Relaxed structures from a DFT study of O on Te's site at the intrinsic stacking fault on (111) in ZnTe (F-43m)

They can include metastable forms and reference structures, such as a clean host or a free molecule. Learned potentials proposed many of the starting structures, and made any amorphous part.

A guest at one site (OTe95Zn96), relaxed in r2SCAN:
192
Lattice="12.9704 -7.4884 0 0 14.9769 0 0 0 28.2747" pbc="T T T"
Te 10.816 -3.748 2.614
Te 0.043 0.025 2.593
Te 4.281 0.025 2.594
Te 8.635 0.01 2.613
Te 12.968 -0.014 2.613
Te 2.162 3.695 2.594
Te 6.478 3.741 2.614
Te 10.823 3.75 2.613
Te 4.326 7.474 2.613
Te 8.659 7.498 2.613
Te 2.162 11.241 2.614
Te 6.471 11.239 2.613
Zn 8.649 -4.979 3.49
Zn 10.798 -1.255 3.49
Zn 2.162 -1.236 3.531
Zn 6.456 -1.23 3.46
Zn 0.01 2.491 3.531
Zn 4.314 2.491 3.531
Zn 8.646 2.51 3.49
Zn 2.162 6.207 3.46
Zn 6.496 6.233 3.49
Zn 10.839 6.258 3.46
Zn 0.012 9.98 3.49
Zn 4.312 9.98 3.49
Te 8.643 -4.988 6.142
Te 6.474 -1.241 6.122
Te 10.804 -1.246 6.142
Te 8.651 2.5 6.142
Te 2.162 6.227 6.122
Te 6.49 6.242 6.142
Te 10.821 6.248 6.122
Te 0.001 9.98 6.142
Te 4.322 9.98 6.142
Te 12.967 -4.99 6.17
Te 4.327 2.498 6.17
Te 2.162 13.726 6.17
Zn 4.328 -2.5 7.029
Zn 8.636 -2.489 7.016
Zn 2.162 1.249 7.041
Zn 6.491 1.247 7.029
Zn 10.809 1.249 7.025
Zn -0.001 4.999 7.029
Zn 4.325 4.999 7.029
Zn 8.659 4.999 7.016
Zn 12.966 4.988 7.029
Zn 2.162 8.724 7.016
Zn 6.485 8.737 7.025
Zn 10.803 8.735 7.029
Te 4.326 -2.498 9.679
Te 8.644 -2.494 9.67
Te 2.162 1.249 9.689
Te 6.488 1.247 9.679
Te 10.809 1.248 9.677
Te 0 4.996 9.68
Te 4.324 4.996 9.679
Te 8.65 4.995 9.67
Te 12.968 4.991 9.679
Te 2.162 8.733 9.67
Te 6.485 8.737 9.677
Te 10.806 8.735 9.68
Zn 6.488 -3.745 10.567
Zn 10.806 -3.742 10.56
Zn 4.326 -0.001 10.568
Zn 8.649 -0.001 10.567
Zn 2.162 3.748 10.568
Zn 6.488 3.746 10.56
Zn 10.807 3.744 10.567
Zn 0 7.491 10.567
Zn 4.324 7.491 10.567
Zn 8.645 7.488 10.567
Zn 12.968 7.487 10.568
Zn 2.162 11.23 10.56
Te 6.486 -3.745 13.227
Te 10.808 -3.743 13.223
Te 4.325 -0.001 13.228
Te 8.648 0 13.227
Te 2.162 3.747 13.228
Te 6.486 3.745 13.223
Te 10.807 3.744 13.227
Te 0 7.49 13.227
Te 4.323 7.49 13.227
Te 8.646 7.488 13.227
Te 12.968 7.488 13.228
Te 2.162 11.232 13.223
Zn 10.806 -6.239 14.118
Zn 8.647 -2.496 14.119
Zn 12.968 -2.495 14.118
Zn 2.162 1.248 14.114
Zn 6.487 1.249 14.118
Zn 10.808 1.248 14.12
Zn 4.325 4.994 14.118
Zn 8.647 4.992 14.119
Zn 2.162 8.737 14.119
Zn 6.485 8.737 14.12
Zn 0 12.479 14.118
Zn 4.323 12.479 14.118
Te 10.806 -6.239 16.777
Te 8.645 -2.494 16.778
Te 12.969 -2.493 16.777
Te 2.162 1.248 16.773
Te 6.488 1.249 16.777
Te 10.809 1.248 16.779
Te 4.326 4.995 16.777
Te 8.649 4.994 16.778
Te 2.162 8.734 16.778
Te 6.485 8.737 16.779
Te -0.001 12.478 16.777
Te 4.325 12.478 16.777
Zn 6.486 -3.746 17.67
Zn 10.806 -3.742 17.662
Zn -0.001 0 17.656
Zn 4.325 0 17.656
Zn 8.649 0.001 17.67
Zn 2.162 3.746 17.656
Zn 6.488 3.746 17.661
Zn 10.808 3.743 17.67
Zn -0.001 7.491 17.67
Zn 4.325 7.491 17.67
Zn 8.645 7.489 17.67
Zn 2.162 11.23 17.661
Te 6.49 -3.747 20.32
Te 10.8 -3.738 20.311
Te 4.327 -0.002 20.306
Te 8.652 -0.002 20.32
Te 2.162 3.749 20.306
Te 6.495 3.75 20.311
Te 10.805 3.742 20.32
Te 0 7.494 20.32
Te 4.324 7.494 20.32
Te 8.642 7.487 20.32
Te 12.967 7.487 20.306
Te 2.162 11.222 20.311
Zn 12.961 -4.987 21.164
Zn 6.49 -1.25 21.198
Zn 10.816 -1.246 21.215
Zn 4.333 2.502 21.164
Zn 8.645 2.49 21.215
Zn 12.966 2.502 21.215
Zn 2.162 6.246 21.198
Zn 6.479 6.243 21.215
Zn 10.804 6.238 21.198
Zn 4.329 9.99 21.215
Zn 8.649 9.978 21.215
Zn 2.162 13.719 21.164
Te 12.93 -4.968 23.83
Te 6.491 -1.251 23.845
Te 4.364 2.52 23.83
Te 2.162 6.248 23.845
Te 10.803 6.237 23.845
Te 2.162 13.682 23.83
Te 10.82 -1.251 23.864
Te 8.639 2.488 23.864
Te 12.968 2.508 23.864
Te 6.474 6.238 23.865
Te 4.327 9.996 23.864
Te 8.655 9.977 23.864
Zn 2.162 1.248 24.21
Zn 8.652 -2.498 24.74
Zn 8.642 4.99 24.74
Zn 2.162 8.743 24.74
Zn 4.352 -2.493 24.779
Zn 6.497 1.223 24.779
Zn 10.809 1.249 24.756
Zn 0.016 5.016 24.779
Zn 4.308 5.016 24.779
Zn 12.943 4.995 24.779
Zn 6.485 8.737 24.756
Zn 10.797 8.711 24.779
Te 10.984 -6.254 27.401
Te 8.632 -2.487 27.379
Te 4.248 -2.338 27.401
Te 6.311 1.235 27.401
Te 10.809 1.249 27.395
Te 0.099 4.848 27.402
Te 4.225 4.848 27.401
Te 8.663 5.002 27.379
Te 2.162 8.719 27.379
Te 6.486 8.737 27.395
Te 0.076 12.639 27.401
O 2.162 1.249 27.867
Zn 6.417 -3.685 28.24
Zn 10.813 -3.746 28.226
Zn 8.562 0.031 28.24
Zn 0.501 0.289 28.227
Zn 3.824 0.289 28.227
Zn 2.162 3.167 28.227
Zn 6.481 3.742 28.226
Zn 10.878 3.803 28.24
Zn 0.017 7.4 28.24
Zn 4.307 7.4 28.24
Zn 8.732 7.519 28.24
Zn 2.162 11.238 28.226

A guest at one site (OTe95Zn96), relaxed in r2SCAN:
192
Lattice="12.9704 -7.4884 0 0 14.9769 0 0 0 28.2747" pbc="T T T"
Zn 12.518 7.229 0.155
Te 4.234 0.043 2.453
Te 2.154 3.647 2.453
Te 10.781 -3.749 2.626
Te 8.608 -0.005 2.616
Te 12.95 -0.037 2.612
Te 6.456 3.728 2.616
Te 10.788 3.72 2.629
Te 4.299 7.458 2.616
Te 8.615 7.484 2.629
Te 2.143 11.213 2.627
Te 6.442 11.235 2.612
Te 12.948 7.476 2.677
Zn 6.392 -1.217 3.418
Zn 2.141 6.145 3.417
Zn 2.192 -1.263 3.486
Zn 10.772 -1.253 3.505
Zn 0.001 2.531 3.485
Zn 4.277 2.469 3.492
Zn 8.609 2.487 3.509
Zn 12.954 2.463 3.501
Zn 6.458 6.213 3.509
Zn 10.758 6.212 3.528
Zn 4.3 9.956 3.505
Zn 8.609 9.988 3.501
Te 12.957 -5.002 6.135
Te 6.438 -1.244 6.093
Te 4.303 2.484 6.137
Te 12.955 2.475 6.149
Te 2.141 6.197 6.092
Te 8.621 9.981 6.149
Te 2.147 13.722 6.136
Te 10.784 -1.256 6.152
Te 8.626 2.484 6.158
Te 6.465 6.228 6.158
Te 10.785 6.227 6.166
Te 4.305 9.966 6.152
Zn 8.602 -2.489 7.01
Zn 12.953 -2.506 7.028
Zn 2.148 1.24 7.032
Zn 6.459 1.233 7.029
Zn 10.789 1.238 7.043
Zn 4.298 4.977 7.029
Zn 8.62 4.977 7.049
Zn 12.961 4.976 7.027
Zn 2.146 8.693 7.01
Zn 6.467 8.724 7.043
Zn 10.79 8.736 7.027
Zn 4.306 12.47 7.028
Te 8.626 -2.497 9.667
Te 12.959 -2.503 9.678
Te 2.149 1.24 9.682
Te 6.47 1.238 9.68
Te 10.797 1.24 9.692
Te 4.308 4.983 9.68
Te 8.634 4.984 9.695
Te 12.962 4.984 9.679
Te 2.151 8.717 9.667
Te 6.473 8.729 9.691
Te 10.798 8.732 9.678
Te 4.313 12.473 9.678
Zn 10.791 -3.745 10.564
Zn 4.311 -0.009 10.576
Zn 8.632 -0.008 10.578
Zn 12.963 -0.008 10.578
Zn 2.149 3.737 10.576
Zn 6.469 3.734 10.576
Zn 10.801 3.738 10.58
Zn 4.31 7.478 10.578
Zn 8.638 7.484 10.58
Zn 12.96 7.481 10.574
Zn 2.153 11.217 10.564
Zn 6.475 11.229 10.578
Te 6.485 -3.743 13.238
Te 10.806 -3.746 13.227
Te 4.319 -0.003 13.236
Te 8.642 -0.006 13.238
Te 2.157 3.741 13.236
Te 6.479 3.74 13.236
Te 10.808 3.744 13.239
Te 0.001 7.486 13.238
Te 4.317 7.486 13.238
Te 8.647 7.487 13.238
Te 12.968 7.486 13.234
Te 2.16 11.229 13.227
Zn 10.81 -6.239 14.135
Zn 8.651 -2.501 14.142
Zn 12.966 -2.5 14.134
Zn 2.159 1.245 14.134
Zn 6.481 1.244 14.137
Zn 10.807 1.245 14.128
Zn 4.319 4.989 14.137
Zn 8.642 4.988 14.132
Zn 2.16 8.741 14.142
Zn 6.482 8.735 14.128
Zn 0.003 12.48 14.135
Zn 4.319 12.478 14.134
Te 10.822 -6.237 16.794
Te 4.332 -2.491 16.794
Te 8.67 -2.502 16.802
Te 6.49 1.248 16.795
Te 2.17 1.253 16.793
Te 10.815 1.251 16.784
Te 0.009 4.997 16.794
Te 4.326 4.996 16.795
Te 8.646 4.992 16.789
Te 6.491 8.74 16.784
Te 2.168 8.76 16.802
Te 0.01 12.49 16.794
Zn 6.498 -3.74 17.678
Zn 10.835 -3.749 17.714
Zn 0.014 0.008 17.696
Zn 4.327 0.003 17.692
Zn 8.656 -0.001 17.679
Zn 2.166 3.746 17.692
Zn 6.485 3.744 17.691
Zn 10.816 3.749 17.669
Zn 0.01 7.497 17.678
Zn 4.328 7.497 17.679
Zn 8.655 7.492 17.669
Zn 2.171 11.258 17.714
Te 6.506 -3.736 20.324
Te 4.337 0.01 20.343
Te 8.666 0.001 20.325
Te 6.486 3.745 20.342
Te 2.176 3.752 20.343
Te 10.824 3.752 20.314
Te 0.018 7.503 20.324
Te 4.334 7.506 20.325
Te 8.661 7.498 20.314
Te 10.865 -3.757 20.371
Te 0.022 0.013 20.35
Te 2.178 11.289 20.371
Zn 8.671 -4.983 21.204
Zn 6.503 -1.241 21.217
Zn 10.832 -1.245 21.209
Zn 4.321 2.495 21.248
Zn 8.664 2.503 21.197
Zn 10.821 6.248 21.196
Zn 2.177 6.253 21.217
Zn 6.499 6.253 21.197
Zn 0.02 10.001 21.205
Zn 4.337 10.004 21.209
Zn 2.18 -1.184 21.313
Zn 0.064 2.481 21.313
Te 8.681 2.507 23.843
Te 10.822 6.25 23.843
Te 6.511 6.267 23.843
Te 8.678 -4.98 23.853
Te 6.49 -1.234 23.859
Te 10.835 -1.244 23.856
Te 4.329 2.501 23.902
Te 2.176 6.24 23.859
Te 0.025 10.007 23.854
Te 4.339 10.008 23.856
Te 2.187 -1.107 23.99
Te 0.134 2.449 23.99
Zn 10.86 -6.225 24.692
Zn 4.31 -2.48 24.75
Zn 8.657 -2.475 24.72
Zn 6.516 1.281 24.724
Zn 10.836 1.256 24.731
Zn 0.006 4.974 24.749
Zn 4.366 5.005 24.724
Zn 8.66 5.001 24.725
Zn 2.184 8.737 24.72
Zn 6.504 8.758 24.731
Zn 0.037 12.519 24.693
Zn 2.318 1.339 25.279
O 2.582 1.493 27.204
Te 8.636 -2.502 27.37
Te 4.254 -2.327 27.384
Te 10.81 1.184 27.378
Te 6.435 1.263 27.36
Te 0.111 4.85 27.384
Te 4.311 4.944 27.359
Te 12.966 4.934 27.358
Te 8.658 5 27.374
Te 2.15 8.732 27.371
Te 6.429 8.772 27.378
Te 10.755 8.764 27.358
Zn 3.965 0.37 27.991
Zn 2.302 3.253 27.991
Zn 6.411 -3.667 28.241
Zn 8.591 -0.006 28.245
Zn 6.494 3.75 28.231
Zn 0.029 7.388 28.241
Zn 4.289 7.446 28.245
Zn 10.831 -3.702 28.259
Zn 10.786 3.681 28.257
Zn 8.58 7.503 28.256
Zn 2.208 11.233 28.259

A guest at one site (OTe95Zn96), relaxed in r2SCAN:
192
Lattice="12.9704 -7.4884 0 0 14.9769 0 0 0 28.2747" pbc="T T T"
Te 0.072 0.044 2.49
Te 4.247 0.044 2.49
Te 2.16 3.661 2.49
Te 10.809 -3.744 2.614
Te 8.63 0.016 2.613
Te 12.964 -0.018 2.613
Te 6.48 3.744 2.614
Te 10.826 3.752 2.613
Te 4.326 7.47 2.612
Te 8.66 7.504 2.613
Te 2.16 11.238 2.614
Te 6.463 11.24 2.613
Zn 6.428 -1.215 3.419
Zn 2.16 6.179 3.419
Zn 10.861 6.274 3.419
Zn 8.643 -4.973 3.496
Zn 10.791 -1.253 3.496
Zn 2.16 -1.228 3.493
Zn 0.014 2.488 3.493
Zn 4.305 2.489 3.493
Zn 8.647 2.515 3.496
Zn 6.499 6.235 3.496
Zn 0.012 9.976 3.496
Zn 4.308 9.976 3.496
Te 8.639 -4.984 6.146
Te 2.159 -1.243 6.138
Te 6.456 -1.231 6.092
Te 10.798 -1.244 6.146
Te 0 2.497 6.137
Te 4.318 2.497 6.137
Te 8.65 2.504 6.146
Te 2.159 6.212 6.092
Te 6.491 6.244 6.146
Te 10.833 6.258 6.092
Te 0 9.979 6.146
Te 4.319 9.979 6.146
Zn 10.807 -6.237 7.022
Zn 4.32 -2.494 7.022
Zn 8.619 -2.479 7.009
Zn 12.967 -2.495 7.022
Zn 2.159 1.25 7.032
Zn 6.482 1.251 7.022
Zn 10.806 1.25 7.037
Zn 4.322 4.993 7.022
Zn 8.67 5.009 7.009
Zn 2.159 8.71 7.009
Zn 6.483 8.739 7.037
Zn -0.001 12.483 7.022
Te 10.806 -6.239 9.674
Te 4.322 -2.494 9.674
Te 8.635 -2.489 9.667
Te 12.969 -2.493 9.674
Te 6.483 1.249 9.674
Te 2.159 1.25 9.682
Te 10.806 1.25 9.688
Te 4.32 4.995 9.674
Te 8.654 5 9.667
Te 12.967 4.995 9.674
Te 2.159 8.728 9.667
Te 6.483 8.739 9.688
Zn 12.967 -7.487 10.574
Zn 6.482 -3.74 10.577
Zn 10.801 -3.739 10.561
Zn 4.322 0.002 10.574
Zn 8.642 0.002 10.577
Zn 2.159 3.747 10.574
Zn 6.488 3.75 10.561
Zn 10.807 3.749 10.577
Zn -0.001 7.489 10.577
Zn 4.319 7.489 10.577
Zn 8.647 7.49 10.577
Zn 2.159 11.229 10.561
Te 12.967 -7.487 13.235
Te 6.484 -3.739 13.239
Te 10.806 -3.742 13.227
Te 4.321 0.002 13.235
Te 8.642 -0.001 13.239
Te 2.159 3.746 13.235
Te 6.482 3.746 13.227
Te 10.805 3.749 13.239
Te 0.001 7.49 13.239
Te 4.317 7.49 13.239
Te 8.646 7.488 13.239
Te 2.159 11.235 13.227
Zn 10.807 -6.236 14.136
Zn 8.65 -2.498 14.141
Zn 12.966 -2.497 14.136
Zn 2.159 1.25 14.132
Zn 10.806 1.25 14.129
Zn 6.481 1.252 14.136
Zn 4.322 4.992 14.136
Zn 8.638 4.991 14.141
Zn 2.159 8.745 14.141
Zn 6.482 8.738 14.129
Zn 0 12.483 14.136
Zn 4.318 12.482 14.136
Te 10.809 -6.24 16.798
Te 4.322 -2.491 16.798
Te 8.661 -2.503 16.803
Te 2.159 1.25 16.794
Te 6.481 1.248 16.798
Te 10.806 1.25 16.787
Te 0.001 4.993 16.798
Te 4.318 4.993 16.798
Te 8.629 4.985 16.803
Te 12.968 4.997 16.798
Te 6.483 8.738 16.787
Te 2.16 8.757 16.803
Zn 10.823 -3.752 17.716
Zn 6.488 -3.743 17.68
Zn 0.001 0.004 17.694
Zn 4.318 0.004 17.694
Zn 8.647 -0.002 17.681
Zn 2.16 3.742 17.694
Zn 6.466 3.736 17.716
Zn 10.802 3.746 17.68
Zn 0 7.494 17.68
Zn 4.319 7.494 17.68
Zn 8.642 7.486 17.68
Zn 2.16 11.254 17.716
Te 6.492 -3.744 20.328
Te -0.001 0.002 20.349
Te 4.321 0.002 20.349
Te 8.651 -0.005 20.328
Te 2.16 3.745 20.349
Te 10.798 3.744 20.328
Te 0.001 7.498 20.328
Te 4.319 7.498 20.328
Te 8.639 7.484 20.328
Te 10.843 -3.764 20.375
Te 6.447 3.725 20.375
Te 2.16 11.276 20.375
Zn 8.653 -4.996 21.216
Zn 10.816 -1.25 21.216
Zn 6.489 -1.25 21.218
Zn 8.637 2.492 21.216
Zn 12.968 2.507 21.215
Zn 2.16 6.249 21.218
Zn 6.475 6.238 21.215
Zn 10.801 6.238 21.218
Zn 4.323 9.996 21.216
Zn 2.16 -1.194 21.297
Zn 0.044 2.471 21.297
Zn 4.276 2.471 21.297
Te 8.652 -4.996 23.864
Te 10.814 -1.25 23.864
Te 6.476 -1.242 23.86
Te 8.639 2.493 23.864
Te 12.968 2.505 23.863
Te 2.16 6.233 23.86
Te 6.476 6.238 23.863
Te 10.815 6.246 23.86
Te 4.323 9.993 23.863
Te 2.16 -1.15 23.979
Te 0.083 2.449 23.979
Te 4.238 2.449 23.979
Zn 10.82 -6.225 24.746
Zn 8.639 -2.491 24.726
Zn 12.963 -2.513 24.746
Zn 10.807 1.249 24.746
Zn 6.471 1.264 24.746
Zn 4.328 4.975 24.747
Zn 8.651 4.997 24.726
Zn 2.16 8.731 24.726
Zn 6.484 8.738 24.746
Zn 0.017 12.486 24.746
Zn 4.303 12.486 24.746
Zn 2.16 1.249 25.288
Te 10.952 -6.244 27.383
Te 8.634 -2.488 27.373
Te 4.253 -2.367 27.382
O 2.161 1.249 27.376
Te 6.338 1.245 27.382
Te 10.807 1.249 27.39
Te 0.075 4.871 27.382
Te 4.246 4.87 27.383
Te 8.658 5 27.373
Te 2.16 8.724 27.373
Te 6.484 8.738 27.39
Te 0.067 12.61 27.383
Zn 0.448 0.261 28.071
Zn 3.872 0.261 28.071
Zn 2.16 3.226 28.071
Zn 6.432 -3.691 28.243
Zn 10.809 -3.744 28.232
Zn 8.574 0.02 28.243
Zn 6.482 3.745 28.232
Zn 10.859 3.796 28.243
Zn 0.017 7.419 28.243
Zn 4.304 7.419 28.243
Zn 8.716 7.509 28.243
Zn 2.16 11.236 28.232
